Relaxed structures from a DFT study of atomic O adsorbed on α-cristobalite SiO2(101) with 4.9 OCH3 per nm²

They can include metastable forms and reference structures, such as a clean host or a free molecule. Learned potentials proposed many of the starting structures, and made any amorphous part.

A slab (C8H32O65Si32), relaxed in r2SCAN+rVV10 with the first 40 atoms held:
137
Lattice="12.8567 0 0 -2.0524 12.6918 0 0 0 27" pbc="T T F"
H 7.08 2.814 5
H 3.353 5.987 5
H -0.375 9.16 5
H 8.755 12.333 5
H 1.73 0.184 5.474
H 10.859 3.357 5.474
H 7.132 6.53 5.474
H 3.405 9.703 5.474
O 5.86 1.102 6.332
O 2.133 4.275 6.332
O 11.262 7.448 6.332
O 7.535 10.621 6.332
Si 6.589 2.542 6.355
Si 2.862 5.715 6.355
Si -0.866 8.888 6.355
Si 8.264 12.061 6.355
Si 2.254 0.294 6.843
O 9.267 0.518 6.773
Si 11.383 3.467 6.843
O 5.539 3.691 6.773
Si 7.656 6.64 6.843
O 1.812 6.864 6.773
Si 3.929 9.813 6.843
O 10.941 10.037 6.773
O 0 2.816 6.898
O 9.129 5.989 6.898
O 5.402 9.162 6.898
O 1.675 12.335 6.898
Si 5.232 0.017 7.345
O 2.383 1.84 7.29
Si 1.505 3.19 7.345
O 11.512 5.013 7.29
Si 10.634 6.363 7.345
O 7.785 8.186 7.29
Si 6.907 9.536 7.345
O 4.058 11.358 7.29
O 7.806 2.577 7.414
O 4.078 5.75 7.414
O 0.351 8.923 7.414
O 9.48 12.096 7.414
Si 9.105 1.719 7.846
Si 5.376 4.89 7.842
Si 1.649 8.064 7.844
Si 10.78 11.238 7.843
O 10.407 2.675 7.865
O 6.679 5.847 7.865
O 2.952 9.019 7.865
O -0.775 12.194 7.865
O 5.254 0.66 8.826
O 1.535 3.831 8.829
O 10.673 7.004 8.827
O 6.928 10.149 8.846
O 8.914 1.126 9.334
O 5.174 4.275 9.318
O 1.447 7.461 9.325
O 10.591 10.638 9.328
Si 4.692 0.41 10.316
O 0.199 2.159 10.313
Si 0.969 3.58 10.318
O 9.324 5.327 10.293
Si 10.099 6.743 10.309
Si 6.362 9.914 10.342
O 1.88 11.676 10.323
O 5.575 8.505 10.366
O 3.664 1.582 10.726
O -0.055 4.757 10.725
O 9.078 7.926 10.709
Si 9.522 1.304 10.822
Si 5.79 4.45 10.8
Si 2.06 7.632 10.811
Si -1.652 10.818 10.812
O 5.362 11.109 10.752
O 10.988 0.635 10.922
O 7.257 3.783 10.893
O 3.521 6.954 10.903
O -0.187 10.152 10.922
O 9.665 2.865 11.221
O 5.942 6.015 11.174
O 2.219 9.193 11.198
O -1.516 12.376 11.209
Si 12.506 1.031 11.324
Si 8.766 4.204 11.307
Si 5.03 7.34 11.34
Si 1.333 10.539 11.328
O 5.916 0.466 11.366
O 2.181 3.621 11.385
O 11.301 6.78 11.387
O 7.574 9.928 11.419
Si 3.48 2.769 11.816
O 4.8 3.714 11.841
Si -0.247 5.939 11.816
O 1.06 6.897 11.843
Si 8.904 9.105 11.801
O 10.204 10.066 11.837
Si 5.156 12.31 11.823
O 8.529 0.558 11.852
O -0.235 1.63 12.823
O 8.842 4.84 12.795
O 1.446 11.118 12.835
O 5.105 7.856 12.874
O 3.202 2.224 13.309
O -0.523 5.394 13.31
O 8.69 8.521 13.306
O 4.845 11.801 13.32
H 6.031 6.183 13.648
H 4.399 0.567 13.708
H 0.678 3.747 13.731
H 9.937 6.906 13.729
H 2.722 9.794 13.811
H 0.887 0.243 13.889
H 5.876 10.098 13.911
C -0.029 0.832 13.984
H 8.092 3.302 13.992
C 8.894 4.047 13.977
C 5.56 7.106 14.007
H 10.674 8.513 13.956
C 1.785 10.332 13.974
C 4.19 1.564 14.1
H 5.119 2.141 14.126
H 9.859 3.54 14.05
C 0.472 4.75 14.106
H 1.401 5.329 14.113
C 9.758 7.928 14.064
H 6.789 11.624 14.059
H 11.98 0.161 14.154
H 7.202 8.076 14.217
H 0.99 9.617 14.204
C 5.805 11.156 14.157
H 4.696 6.875 14.632
H 0.067 1.505 14.835
H 8.771 4.715 14.83
O 6.424 7.869 14.768
H 1.91 11.01 14.818
H 3.797 1.48 15.113
H 0.087 4.686 15.124
H 9.451 7.927 15.11
H 5.466 11.256 15.188

A slab (C8H32O65Si32), relaxed in r2SCAN+rVV10 with the first 40 atoms held:
137
Lattice="12.8567 0 0 -2.0524 12.6918 0 0 0 27" pbc="T T F"
H 7.08 2.814 5
H 3.353 5.987 5
H -0.375 9.16 5
H 8.755 12.333 5
H 1.73 0.184 5.474
H 10.859 3.357 5.474
H 7.132 6.53 5.474
H 3.405 9.703 5.474
O 5.86 1.102 6.332
O 2.133 4.275 6.332
O 11.262 7.448 6.332
O 7.535 10.621 6.332
Si 6.589 2.542 6.355
Si 2.862 5.715 6.355
Si -0.866 8.888 6.355
Si 8.264 12.061 6.355
Si 2.254 0.294 6.843
O 9.267 0.518 6.773
Si 11.383 3.467 6.843
O 5.539 3.691 6.773
Si 7.656 6.64 6.843
O 1.812 6.864 6.773
Si 3.929 9.813 6.843
O 10.941 10.037 6.773
O 0 2.816 6.898
O 9.129 5.989 6.898
O 5.402 9.162 6.898
O 1.675 12.335 6.898
Si 5.232 0.017 7.345
O 2.383 1.84 7.29
Si 1.505 3.19 7.345
O 11.512 5.013 7.29
Si 10.634 6.363 7.345
O 7.785 8.186 7.29
Si 6.907 9.536 7.345
O 4.058 11.358 7.29
O 7.806 2.577 7.414
O 4.078 5.75 7.414
O 0.351 8.923 7.414
O 9.48 12.096 7.414
Si 9.105 1.718 7.845
Si 5.376 4.891 7.841
Si 1.649 8.065 7.843
Si 10.779 11.237 7.845
O 10.406 2.675 7.865
O 6.678 5.847 7.866
O 2.953 9.019 7.865
O -0.775 12.194 7.864
O 5.266 0.655 8.83
O 1.537 3.831 8.828
O 10.662 6.997 8.832
O 6.935 10.168 8.833
O 8.915 1.118 9.331
O 5.178 4.279 9.323
O 1.443 7.464 9.323
O 10.59 10.638 9.331
Si 4.708 0.42 10.324
O 0.202 2.167 10.319
Si 0.969 3.589 10.318
O 9.309 5.344 10.326
Si 10.097 6.756 10.323
Si 6.379 9.939 10.329
O 1.873 11.7 10.34
O 5.601 8.525 10.362
O 3.704 1.618 10.723
O -0.05 4.769 10.722
O 9.083 7.944 10.725
O 5.363 11.125 10.728
Si 9.53 1.3 10.816
Si 5.8 4.47 10.798
Si 2.067 7.642 10.803
Si -1.65 10.817 10.815
O 10.996 0.635 10.918
O 7.257 3.791 10.91
O 3.534 6.972 10.868
O -0.184 10.152 10.914
O 9.674 2.864 11.197
O 5.949 6.032 11.179
O 2.227 9.206 11.184
O -1.505 12.38 11.2
Si 12.513 1.03 11.325
Si 8.772 4.198 11.324
Si 5.036 7.363 11.322
Si 1.333 10.544 11.328
O 5.923 0.464 11.388
O 2.184 3.631 11.383
O 11.307 6.786 11.392
O 7.598 9.982 11.389
Si 3.487 2.791 11.817
Si -0.236 5.951 11.818
O 1.073 6.907 11.838
Si 8.898 9.128 11.817
O 10.214 10.073 11.85
Si 5.17 12.306 11.821
O 8.537 0.563 11.854
O 4.793 3.77 11.863
O -0.232 1.619 12.829
O 8.857 4.774 12.835
O 1.443 11.111 12.84
O 5.11 7.864 12.865
O 3.219 2.244 13.31
O -0.496 5.399 13.311
O 8.615 8.575 13.308
O 4.886 11.754 13.311
H 4.62 5.242 13.435
H 4.368 0.561 13.732
H 9.78 6.903 13.728
H 5.992 10.044 13.739
H 0.718 3.773 13.768
H 6.389 6.541 13.785
H 2.603 9.704 13.84
H 0.994 0.296 13.861
H 10.165 3.534 13.869
C 5.387 6.96 13.933
C 0.043 0.821 13.976
C 9.169 3.97 13.971
C 1.691 10.29 13.977
H 12.101 0.092 14.147
C 4.204 1.575 14.1
H 5.152 2.119 14.087
H 8.433 3.171 14.101
C 0.525 4.792 14.108
H 1.453 5.368 14.066
O 4.422 5.959 14.054
C 9.603 7.913 14.099
H 10.546 8.468 14.092
C 5.861 11.067 14.095
H 6.825 11.583 14.063
H 0.851 9.613 14.162
H 0.106 1.489 14.835
H 9.15 4.618 14.847
H 5.35 7.553 14.846
H 1.815 10.947 14.838
H 3.832 1.538 15.123
H 0.166 4.769 15.137
H 9.227 7.865 15.121
H 5.502 11.049 15.124

A slab (C8H32O65Si32), relaxed in r2SCAN+rVV10 with the first 40 atoms held:
137
Lattice="12.8567 0 0 -2.0524 12.6918 0 0 0 27" pbc="T T F"
H 7.08 2.814 5
H 3.353 5.987 5
H -0.375 9.16 5
H 8.755 12.333 5
H 1.73 0.184 5.474
H 10.859 3.357 5.474
H 7.132 6.53 5.474
H 3.405 9.703 5.474
O 5.86 1.102 6.332
O 2.133 4.275 6.332
O 11.262 7.448 6.332
O 7.535 10.621 6.332
Si 6.589 2.542 6.355
Si 2.862 5.715 6.355
Si -0.866 8.888 6.355
Si 8.264 12.061 6.355
Si 2.254 0.294 6.843
O 9.267 0.518 6.773
Si 11.383 3.467 6.843
O 5.539 3.691 6.773
Si 7.656 6.64 6.843
O 1.812 6.864 6.773
Si 3.929 9.813 6.843
O 10.941 10.037 6.773
O 0 2.816 6.898
O 9.129 5.989 6.898
O 5.402 9.162 6.898
O 1.675 12.335 6.898
Si 5.232 0.017 7.345
O 2.383 1.84 7.29
Si 1.505 3.19 7.345
O 11.512 5.013 7.29
Si 10.634 6.363 7.345
O 7.785 8.186 7.29
Si 6.907 9.536 7.345
O 4.058 11.358 7.29
O 7.806 2.577 7.414
O 4.078 5.75 7.414
O 0.351 8.923 7.414
O 9.48 12.096 7.414
Si 9.103 1.718 7.841
Si 5.376 4.892 7.843
Si 1.65 8.064 7.845
Si 10.779 11.237 7.845
O 10.406 2.674 7.867
O 6.679 5.847 7.865
O 2.952 9.021 7.864
O -0.776 12.194 7.865
O 5.265 0.658 8.828
O 1.533 3.824 8.832
O 10.662 6.995 8.833
O 6.941 10.174 8.83
O 8.906 1.106 9.323
O 5.17 4.29 9.322
O 1.462 7.466 9.331
O 10.588 10.636 9.33
Si 4.696 0.416 10.318
O 0.18 2.171 10.327
Si 0.968 3.583 10.323
Si 10.106 6.766 10.329
O 5.599 8.528 10.341
Si 6.383 9.939 10.325
O 1.877 11.685 10.319
O 9.328 5.352 10.361
O 3.678 1.596 10.722
O -0.046 4.771 10.725
O 9.09 7.951 10.727
O 5.38 11.138 10.723
Si 9.528 1.298 10.799
Si 5.795 4.469 10.802
Si 2.077 7.645 10.816
Si -1.652 10.818 10.814
O 10.985 0.619 10.912
O 7.262 3.798 10.867
O 3.544 6.98 10.916
O -0.186 10.152 10.913
O 9.676 2.86 11.18
O 5.955 6.032 11.181
O 2.221 9.207 11.204
O -1.507 12.382 11.195
Si 12.501 1.024 11.325
Si 8.763 4.19 11.321
Si 5.061 7.371 11.329
Si 1.329 10.549 11.323
O 5.912 0.458 11.383
O 2.178 3.613 11.392
O 11.325 6.809 11.389
O 7.598 9.983 11.387
Si 3.492 2.778 11.818
O 4.801 3.735 11.837
Si -0.232 5.955 11.817
O 1.084 6.901 11.85
Si 8.898 9.133 11.821
Si 5.162 12.31 11.817
O 8.52 0.598 11.864
O 10.212 10.081 11.853
O 12.589 1.598 12.836
O 5.173 7.933 12.843
O 1.435 11.143 12.826
O 8.835 4.693 12.864
O 3.232 2.226 13.311
O -0.514 5.402 13.308
O 8.613 8.581 13.31
O 4.895 11.763 13.31
H 8.345 2.07 13.435
H 0.652 3.73 13.729
H 9.72 6.871 13.738
H 6.036 10.076 13.737
H 4.445 0.599 13.769
H 10.112 3.371 13.788
H 6.381 6.561 13.835
H 1.051 0.362 13.862
C 9.11 3.79 13.933
H 2.62 9.802 13.883
C 0.054 0.794 13.969
C 5.447 7.11 13.973
C 1.675 10.342 13.979
C 4.254 1.618 14.108
H 5.182 2.194 14.065
O 8.144 2.788 14.051
C 0.474 4.741 14.099
H 1.416 5.296 14.092
H 4.633 6.4 14.147
C 9.588 7.894 14.095
H 10.551 8.411 14.066
H 0.863 9.626 14.136
C 5.881 11.094 14.098
H 6.833 11.632 14.076
H 10.126 12.684 14.103
H 0.037 1.441 14.846
H 9.069 4.382 14.846
H 5.542 7.763 14.841
H 1.732 11.009 14.838
H 3.895 1.597 15.137
H 0.098 4.693 15.121
H 9.226 7.873 15.124
H 5.515 11.066 15.125

A slab (C8H32O65Si32), relaxed in r2SCAN+rVV10 with the first 40 atoms held:
137
Lattice="12.8567 0 0 -2.0524 12.6918 0 0 0 27" pbc="T T F"
H 7.08 2.814 5
H 3.353 5.987 5
H -0.375 9.16 5
H 8.755 12.333 5
H 1.73 0.184 5.474
H 10.859 3.357 5.474
H 7.132 6.53 5.474
H 3.405 9.703 5.474
O 5.86 1.102 6.332
O 2.133 4.275 6.332
O 11.262 7.448 6.332
O 7.535 10.621 6.332
Si 6.589 2.542 6.355
Si 2.862 5.715 6.355
Si -0.866 8.888 6.355
Si 8.264 12.061 6.355
Si 2.254 0.294 6.843
O 9.267 0.518 6.773
Si 11.383 3.467 6.843
O 5.539 3.691 6.773
Si 7.656 6.64 6.843
O 1.812 6.864 6.773
Si 3.929 9.813 6.843
O 10.941 10.037 6.773
O 0 2.816 6.898
O 9.129 5.989 6.898
O 5.402 9.162 6.898
O 1.675 12.335 6.898
Si 5.232 0.017 7.345
O 2.383 1.84 7.29
Si 1.505 3.19 7.345
O 11.512 5.013 7.29
Si 10.634 6.363 7.345
O 7.785 8.186 7.29
Si 6.907 9.536 7.345
O 4.058 11.358 7.29
O 7.806 2.577 7.414
O 4.078 5.75 7.414
O 0.351 8.923 7.414
O 9.48 12.096 7.414
Si 9.105 1.719 7.846
Si 5.376 4.891 7.842
Si 1.649 8.064 7.844
Si 10.78 11.238 7.843
O 10.407 2.675 7.865
O 6.679 5.847 7.865
O 2.952 9.02 7.865
O -0.775 12.194 7.865
O 5.255 0.66 8.825
O 1.535 3.83 8.829
O 10.673 7.004 8.827
O 6.929 10.15 8.846
O 8.916 1.124 9.333
O 5.178 4.277 9.32
O 1.448 7.462 9.326
O 10.59 10.636 9.327
Si 4.692 0.413 10.316
O 0.196 2.163 10.318
Si 0.969 3.583 10.319
O 9.32 5.332 10.297
Si 10.099 6.747 10.31
Si 6.362 9.918 10.341
O 1.878 11.68 10.325
O 5.575 8.509 10.366
O 3.666 1.587 10.725
O -0.054 4.761 10.723
O 9.079 7.931 10.708
Si 9.525 1.304 10.821
Si 5.793 4.455 10.802
Si 2.061 7.635 10.811
Si -1.651 10.818 10.81
O 5.363 11.113 10.75
O 10.99 0.635 10.924
O 7.259 3.788 10.901
O 3.522 6.956 10.904
O -0.187 10.15 10.917
O 9.67 2.866 11.213
O 5.943 6.02 11.176
O 2.22 9.196 11.196
O -1.511 12.377 11.2
Si 12.509 1.029 11.326
Si 8.77 4.204 11.31
Si 5.031 7.344 11.341
Si 1.332 10.54 11.327
O 5.916 0.468 11.366
O 2.181 3.623 11.386
O 11.301 6.783 11.387
O 7.575 9.932 11.418
Si 3.482 2.773 11.815
O 4.8 3.719 11.841
Si -0.246 5.943 11.815
O 1.061 6.902 11.844
Si 8.905 9.11 11.801
O 10.205 10.071 11.837
Si 5.158 12.314 11.822
O 8.53 0.563 11.852
O -0.23 1.615 12.83
O 8.857 4.829 12.802
O 1.44 11.117 12.836
O 5.105 7.863 12.874
O 3.205 2.225 13.308
O -0.522 5.396 13.309
O 8.691 8.526 13.306
O 4.847 11.804 13.319
H 4.393 0.564 13.715
H 0.667 3.742 13.734
H 6.029 6.191 13.654
H 9.94 6.913 13.729
H 2.741 9.835 13.831
H 0.991 0.281 13.854
H 5.909 10.117 13.905
C 0.045 0.813 13.975
H 8.222 3.262 14.027
H 9.981 3.555 13.994
C 8.998 4.031 13.975
C 5.558 7.117 14.009
H 10.673 8.522 13.958
C 1.774 10.322 13.971
C 4.196 1.567 14.098
H 5.129 2.136 14.109
C 0.474 4.75 14.103
H 1.408 5.319 14.097
C 9.759 7.934 14.065
H 6.785 11.662 14.081
H 12.097 0.093 14.151
H 7.202 8.084 14.219
H 1.008 9.564 14.158
C 5.811 11.171 14.161
H 4.693 6.888 14.635
H 0.119 1.48 14.834
H 8.9 4.691 14.837
O 6.422 7.88 14.769
H 1.834 10.988 14.832
H 3.811 1.498 15.115
H 0.096 4.698 15.124
H 9.45 7.932 15.11
H 5.457 11.25 15.189

A slab (C8H32O65Si32, net moment 2 μB), relaxed in r2SCAN+rVV10 with the first 40 atoms held:
137
Lattice="12.8567 0 0 -2.0524 12.6918 0 0 0 27" pbc="T T F"
H 7.08 2.81 5
H 3.35 5.99 5
H -0.38 9.16 5
H 8.76 12.33 5
H 1.73 0.18 5.47
H 10.86 3.36 5.47
H 7.13 6.53 5.47
H 3.4 9.7 5.47
O 5.86 1.1 6.33
O 2.13 4.28 6.33
O 11.26 7.45 6.33
O 7.54 10.62 6.33
Si 6.59 2.54 6.36
Si 2.86 5.72 6.36
Si -0.87 8.89 6.36
Si 8.26 12.06 6.36
Si 2.25 0.29 6.84
O 9.27 0.52 6.77
Si 11.38 3.47 6.84
O 5.54 3.69 6.77
Si 7.66 6.64 6.84
O 1.81 6.86 6.77
Si 3.93 9.81 6.84
O 10.94 10.04 6.77
O 0 2.82 6.9
O 9.13 5.99 6.9
O 5.4 9.16 6.9
O 1.68 12.34 6.9
Si 5.23 0.02 7.34
O 2.38 1.84 7.29
Si 1.5 3.19 7.34
O 11.51 5.01 7.29
Si 10.63 6.36 7.34
O 7.78 8.19 7.29
Si 6.91 9.54 7.34
O 4.06 11.36 7.29
O 7.81 2.58 7.41
O 4.08 5.75 7.41
O 0.35 8.92 7.41
O 9.48 12.1 7.41
Si 9.106 1.718 7.843
Si 5.378 4.891 7.84
Si 1.65 8.062 7.842
Si 10.775 11.238 7.843
O 10.407 2.676 7.863
O 6.683 5.844 7.86
O 2.951 9.019 7.861
O -0.776 12.19 7.864
O 5.259 0.657 8.827
O 1.529 3.832 8.826
O 10.656 6.999 8.826
O 6.933 10.181 8.824
O 8.912 1.113 9.325
O 5.181 4.285 9.321
O 1.468 7.46 9.329
O 10.579 10.636 9.326
Si 4.692 0.395 10.314
O 0.202 2.128 10.287
Si 0.965 3.551 10.308
O 9.32 5.316 10.302
Si 10.079 6.742 10.309
O 5.604 8.491 10.301
Si 6.365 9.916 10.312
O 1.873 11.664 10.308
O 3.664 1.568 10.727
O -0.077 4.711 10.736
O 9.06 7.913 10.731
O 5.339 11.089 10.729
Si 9.518 1.282 10.814
Si 5.789 4.456 10.809
Si 2.081 7.635 10.818
Si -1.663 10.799 10.813
O 10.986 0.619 10.918
O 7.253 3.78 10.909
O 3.545 6.976 10.93
O -0.196 10.135 10.903
O 9.662 2.844 11.206
O 5.945 6.014 11.198
O 2.204 9.192 11.218
O -1.52 12.357 11.216
Si 12.505 1.013 11.316
Si 8.767 4.185 11.31
Si 5.067 7.366 11.331
Si 1.317 10.539 11.323
O 5.904 0.438 11.38
O 2.171 3.601 11.379
O 11.299 6.773 11.373
O 7.582 9.961 11.374
O 8.522 0.534 11.839
Si 3.48 2.758 11.81
O 4.793 3.707 11.835
Si -0.251 5.932 11.774
O 1.065 6.864 11.821
Si 8.877 9.11 11.812
O 10.202 10.043 11.837
Si 5.152 12.279 11.814
O -0.233 1.639 12.804
O 8.881 4.792 12.808
O 5.229 7.969 12.819
O 1.412 11.14 12.821
O 3.192 2.224 13.306
O -0.529 5.406 13.303
O 8.598 8.571 13.308
O 4.871 11.743 13.309
H 0.99 3.97 13.582
H 4.376 0.562 13.721
H 9.757 6.898 13.734
H 6.078 10.091 13.692
H 0.982 0.307 13.839
H 6.453 6.59 13.779
H 9.881 3.354 13.926
H 2.628 9.829 13.887
C 0.061 0.88 13.972
C 8.985 3.979 13.972
C 5.575 7.21 13.975
C 1.665 10.334 13.973
C 4.173 1.563 14.106
H 5.105 2.136 14.13
H 8.105 3.338 14.085
C 0.35 4.702 14.063
C 9.58 7.91 14.103
H 10.524 8.464 14.102
H 0.884 9.582 14.108
C 5.854 11.077 14.101
H 12.096 0.198 14.211
H 1.786 6.178 14.197
O 2.342 6.995 14.172
H 6.776 11.664 14.152
H 4.732 6.588 14.283
H 0.194 1.581 14.795
H 9.054 4.641 14.834
H 5.811 7.915 14.771
H 1.679 10.997 14.839
H 3.776 1.49 15.118
H 0.046 4.587 15.096
H 9.199 7.862 15.123
H 5.446 10.966 15.106

A slab (C8H32O65Si32), relaxed in r2SCAN+rVV10 with the first 40 atoms held:
137
Lattice="12.8567 0 0 -2.0524 12.6918 0 0 0 27" pbc="T T F"
H 7.08 2.814 5
H 3.353 5.987 5
H -0.375 9.16 5
H 8.755 12.333 5
H 1.73 0.184 5.474
H 10.859 3.357 5.474
H 7.132 6.53 5.474
H 3.405 9.703 5.474
O 5.86 1.102 6.332
O 2.133 4.275 6.332
O 11.262 7.448 6.332
O 7.535 10.621 6.332
Si 6.589 2.542 6.355
Si 2.862 5.715 6.355
Si -0.866 8.888 6.355
Si 8.264 12.061 6.355
Si 2.254 0.294 6.843
O 9.267 0.518 6.773
Si 11.383 3.467 6.843
O 5.539 3.691 6.773
Si 7.656 6.64 6.843
O 1.812 6.864 6.773
Si 3.929 9.813 6.843
O 10.941 10.037 6.773
O 0 2.816 6.898
O 9.129 5.989 6.898
O 5.402 9.162 6.898
O 1.675 12.335 6.898
Si 5.232 0.017 7.345
O 2.383 1.84 7.29
Si 1.505 3.19 7.345
O 11.512 5.013 7.29
Si 10.634 6.363 7.345
O 7.785 8.186 7.29
Si 6.907 9.536 7.345
O 4.058 11.358 7.29
O 7.806 2.577 7.414
O 4.078 5.75 7.414
O 0.351 8.923 7.414
O 9.48 12.096 7.414
Si 9.105 1.719 7.846
Si 5.376 4.891 7.842
Si 1.649 8.064 7.844
Si 10.78 11.238 7.843
O 10.407 2.675 7.865
O 6.679 5.847 7.865
O 2.952 9.02 7.865
O -0.775 12.194 7.865
O 5.255 0.66 8.825
O 1.535 3.83 8.829
O 10.673 7.004 8.827
O 6.929 10.15 8.846
O 8.916 1.123 9.333
O 5.178 4.277 9.32
O 1.448 7.462 9.326
O 10.59 10.636 9.327
Si 4.692 0.413 10.316
O 0.195 2.164 10.317
Si 0.968 3.583 10.318
O 9.319 5.333 10.297
Si 10.098 6.747 10.31
Si 6.362 9.918 10.341
O 1.877 11.68 10.324
O 5.574 8.51 10.366
O 3.665 1.587 10.724
O -0.054 4.762 10.723
O 9.079 7.933 10.708
O 5.363 11.114 10.749
Si 9.525 1.304 10.82
Si 5.792 4.455 10.803
Si 2.061 7.636 10.811
Si -1.651 10.818 10.81
O 10.99 0.635 10.924
O 7.259 3.789 10.902
O 3.521 6.957 10.905
O -0.187 10.15 10.918
O 9.671 2.867 11.211
O 5.943 6.021 11.175
O 2.22 9.197 11.196
O -1.511 12.378 11.2
Si 12.508 1.03 11.326
Si 8.77 4.204 11.31
Si 5.03 7.345 11.341
Si 1.332 10.54 11.327
O 5.915 0.468 11.367
O 2.18 3.623 11.386
O 11.3 6.783 11.387
O 7.574 9.932 11.419
Si 3.481 2.773 11.815
O 4.799 3.72 11.841
Si -0.247 5.944 11.815
O 1.06 6.902 11.844
Si 8.905 9.111 11.801
O 10.204 10.072 11.837
Si 5.157 12.315 11.822
O 8.529 0.564 11.852
O -0.23 1.616 12.83
O 8.859 4.827 12.803
O 1.439 11.118 12.835
O 5.105 7.863 12.874
O 3.205 2.226 13.308
O -0.523 5.396 13.309
O 8.691 8.526 13.306
O 4.847 11.804 13.319
H 4.393 0.565 13.715
H 0.667 3.742 13.732
H 6.032 6.192 13.653
H 9.939 6.912 13.727
H 2.736 9.833 13.832
H 0.99 0.28 13.853
H 5.905 10.117 13.912
C 0.045 0.815 13.975
H 8.231 3.262 14.034
H 9.991 3.551 13.986
C 9.008 4.03 13.975
C 5.559 7.116 14.009
H 10.674 8.52 13.956
C 1.771 10.323 13.972
C 4.195 1.567 14.098
H 5.128 2.138 14.109
C 0.473 4.75 14.103
H 1.407 5.32 14.098
C 9.759 7.933 14.064
H 6.788 11.66 14.075
H 12.097 0.096 14.153
H 7.202 8.085 14.219
H 1.002 9.568 14.159
C 5.812 11.173 14.162
H 4.695 6.886 14.635
H 0.122 1.482 14.833
H 8.919 4.689 14.838
O 6.423 7.88 14.769
H 1.832 10.99 14.832
H 3.81 1.498 15.115
H 0.095 4.696 15.123
H 9.451 7.931 15.109
H 5.462 11.26 15.19

A slab (C8H32O65Si32), relaxed in r2SCAN+rVV10 with the first 40 atoms held:
137
Lattice="12.8567 0 0 -2.0524 12.6918 0 0 0 27" pbc="T T F"
H 7.08 2.814 5
H 3.353 5.987 5
H -0.375 9.16 5
H 8.755 12.333 5
H 1.73 0.184 5.474
H 10.859 3.357 5.474
H 7.132 6.53 5.474
H 3.405 9.703 5.474
O 5.86 1.102 6.332
O 2.133 4.275 6.332
O 11.262 7.448 6.332
O 7.535 10.621 6.332
Si 6.589 2.542 6.355
Si 2.862 5.715 6.355
Si -0.866 8.888 6.355
Si 8.264 12.061 6.355
Si 2.254 0.294 6.843
O 9.267 0.518 6.773
Si 11.383 3.467 6.843
O 5.539 3.691 6.773
Si 7.656 6.64 6.843
O 1.812 6.864 6.773
Si 3.929 9.813 6.843
O 10.941 10.037 6.773
O 0 2.816 6.898
O 9.129 5.989 6.898
O 5.402 9.162 6.898
O 1.675 12.335 6.898
Si 5.232 0.017 7.345
O 2.383 1.84 7.29
Si 1.505 3.19 7.345
O 11.512 5.013 7.29
Si 10.634 6.363 7.345
O 7.785 8.186 7.29
Si 6.907 9.536 7.345
O 4.058 11.358 7.29
O 7.806 2.577 7.414
O 4.078 5.75 7.414
O 0.351 8.923 7.414
O 9.48 12.096 7.414
Si 9.105 1.719 7.845
Si 5.376 4.891 7.843
Si 1.649 8.064 7.844
Si 10.78 11.238 7.843
O 10.407 2.675 7.865
O 6.679 5.848 7.865
O 2.952 9.02 7.865
O -0.775 12.194 7.865
O 5.255 0.661 8.825
O 1.535 3.83 8.829
O 10.673 7.004 8.827
O 6.929 10.151 8.845
O 8.915 1.121 9.331
O 5.182 4.278 9.322
O 1.447 7.463 9.326
O 10.59 10.637 9.328
Si 4.692 0.415 10.316
O 0.194 2.165 10.316
Si 0.968 3.584 10.318
O 9.316 5.335 10.3
Si 10.098 6.748 10.31
Si 6.362 9.92 10.341
O 1.877 11.682 10.325
O 5.573 8.511 10.366
O 3.666 1.59 10.723
O -0.054 4.764 10.721
O 9.08 7.936 10.707
O 5.363 11.116 10.749
Si 9.525 1.303 10.817
Si 5.794 4.458 10.806
Si 2.061 7.637 10.811
Si -1.651 10.82 10.81
O 10.99 0.632 10.92
O 7.261 3.793 10.911
O 3.521 6.958 10.904
O -0.188 10.152 10.919
O 9.675 2.866 11.203
O 5.942 6.024 11.178
O 2.22 9.198 11.196
O -1.51 12.38 11.201
Si 12.507 1.03 11.324
Si 8.775 4.204 11.314
Si 5.029 7.347 11.342
Si 1.332 10.542 11.328
O 5.915 0.47 11.366
O 2.179 3.624 11.386
O 11.3 6.785 11.386
O 7.573 9.934 11.419
Si 3.481 2.775 11.815
O 4.798 3.722 11.842
Si -0.246 5.945 11.814
O 1.06 6.904 11.844
Si 8.904 9.113 11.8
O 10.204 10.075 11.838
Si 5.158 12.317 11.822
O 8.53 0.566 11.851
O -0.236 1.619 12.828
O 8.878 4.815 12.811
O 1.44 11.118 12.836
O 5.101 7.868 12.874
O 3.204 2.226 13.307
O -0.522 5.396 13.307
O 8.69 8.527 13.305
O 4.848 11.806 13.318
H 4.397 0.569 13.714
H 0.668 3.743 13.733
H 6.024 6.198 13.659
H 9.941 6.914 13.722
H 2.74 9.835 13.831
H 0.974 0.285 13.864
H 10.115 3.577 13.927
H 5.915 10.125 13.911
C 0.026 0.816 13.975
C 9.116 4.018 13.969
C 5.554 7.125 14.012
H 10.672 8.523 13.959
C 1.774 10.325 13.972
H 12.078 0.095 14.141
C 4.195 1.57 14.098
H 5.126 2.143 14.113
H 8.371 3.222 14.062
C 0.475 4.751 14.101
H 1.408 5.321 14.095
C 9.758 7.934 14.062
H 6.787 11.673 14.08
H 7.199 8.09 14.219
H 1.006 9.569 14.16
C 5.814 11.179 14.162
H 4.689 6.899 14.638
H 0.09 1.482 14.835
H 9.047 4.671 14.838
O 6.418 7.889 14.77
H 1.836 10.991 14.832
H 3.807 1.497 15.115
H 0.097 4.7 15.123
H 9.448 7.926 15.107
H 5.46 11.262 15.19
